Relaxed structures: In0.8125Ga0.1875As/In0.75Al0.25As0.75Sb0.25 on InP(001)

Each layer is strained to the substrate's lattice, and an alloy is one quasirandom cell.

Bulk In0.75Al0.25As0.75Sb0.25, strained in its (001) plane (4 Al, 12 As, 12 In and 4 Sb atoms), relaxed in r2SCAN+rVV10:
32
Lattice="8.3226 0 0 0 8.3226 0 0 0 12.6052" pbc="T T T"
Al 4.074 4.146 0.703
Al 4.149 0.019 0.795
In 0.098 4.045 0.787
In 8.312 0.094 0.884
As 2.195 0.029 2.277
As 6.112 0.019 2.298
As 2.22 4.135 2.296
Sb 6.135 4.152 2.323
In 2.144 2.068 3.887
In 2.135 6.259 3.856
In 6.187 1.986 4.012
In 6.201 6.346 3.991
As 0.046 2.067 5.446
As 0.045 6.261 5.454
As 4.113 1.968 5.577
As 4.122 6.348 5.589
Al 4.075 0.019 7.025
In 4.117 4.14 7.017
In 0.06 4.159 7.032
In 0.078 0.008 7.063
As 2.208 0.027 8.567
Sb 6.126 0.113 8.669
As 2.109 4.142 8.654
Sb 6.228 4.051 8.772
In 2.226 6.277 10.141
In 2.133 2.05 10.238
In 6.075 6.27 10.36
Al 6.19 2.051 10.462
As 8.282 2.032 11.736
Sb 0.056 6.268 11.807
As 4.193 2.059 11.935
As 4.075 6.266 12.027

A superlattice of the two layers (6 Al, 43 As, 5 Ga, 37 In and 5 Sb atoms), relaxed in r2SCAN:
96
Lattice="8.3226 0 0 0 8.3226 0 0 0 37.3039" pbc="T T T"
In 8.299 4.192 0.678
Ga 4.185 4.206 0.755
In 0.001 8.297 0.767
In 4.164 8.285 0.791
As 2.16 4.177 2.148
As 6.164 4.264 2.244
As 2.084 8.321 2.33
As 6.237 8.211 2.379
In 2.119 2.143 3.799
In 6.213 2.115 3.785
In 2.104 6.191 3.815
Ga 6.207 6.196 3.804
As 8.218 6.22 5.235
As 0.002 2.089 5.312
As 4.254 6.141 5.338
As 4.17 2.181 5.419
Ga 4.183 4.177 6.849
In 8.307 4.175 6.858
In 4.176 8.304 6.854
In 8.303 8.298 6.853
As 2.183 4.175 8.302
As 6.143 4.161 8.328
As 2.087 8.316 8.425
As 6.231 0.001 8.452
In 2.118 2.126 9.965
In 6.206 2.126 9.968
In 2.116 6.203 9.96
In 6.205 6.198 9.962
As 8.311 2.104 11.511
As 8.318 6.215 11.486
As 4.175 2.187 11.617
As 4.162 6.138 11.588
Ga 4.171 4.181 13.076
In 8.299 4.175 13.109
In 4.187 8.308 13.052
In 8.281 8.306 13.058
As 2.193 4.163 14.527
As 2.084 0.003 14.563
As 6.116 4.25 14.61
As 6.219 8.226 14.694
In 2.145 2.081 16.115
In 6.174 2.101 16.141
In 2.127 6.245 16.114
Ga 6.173 6.217 16.13
As 8.223 6.223 17.497
As 0.01 2.086 17.599
As 4.237 6.261 17.711
As 4.147 2.061 17.819
In 0.06 4.186 19.125
Al 4.099 4.186 19.089
In 8.284 8.285 19.12
Al 4.18 8.299 19.173
As 2.198 4.199 20.626
As 2.159 8.28 20.572
Sb 6.139 4.172 20.719
As 6.146 8.31 20.655
In 2.115 2.056 22.152
In 2.136 6.265 22.25
In 6.212 1.971 22.356
In 6.201 6.352 22.391
As 0.065 2.062 23.797
As 0.047 6.262 23.845
As 4.091 1.961 23.876
As 4.121 6.348 23.977
In 0.083 0.016 25.438
Al 4.071 0.037 25.378
In 0.064 4.148 25.402
In 4.116 4.113 25.375
As 2.216 0.033 26.934
Sb 6.119 0.123 27.034
As 2.113 4.139 27.029
Sb 6.227 4.048 27.149
In 2.226 6.283 28.513
In 2.134 2.045 28.614
In 6.073 6.28 28.74
Al 6.191 2.046 28.842
As 8.286 2.003 30.117
Sb 0.061 6.293 30.197
As 4.19 2.055 30.313
As 4.068 6.272 30.413
In 0.119 4.035 31.738
Al 4.067 4.14 31.684
Al 4.142 0.027 31.8
In 0.003 0.1 31.926
As 6.093 0.035 33.315
As 2.221 0.057 33.34
As 2.214 4.105 33.284
Sb 6.157 4.146 33.255
In 2.145 6.225 34.845
In 6.199 6.313 34.946
In 6.173 2.031 35.005
In 2.175 2.1 34.981
As 0.034 6.278 36.404
As 0.006 2.051 36.473
As 4.144 6.159 36.559
As 4.179 2.17 36.677
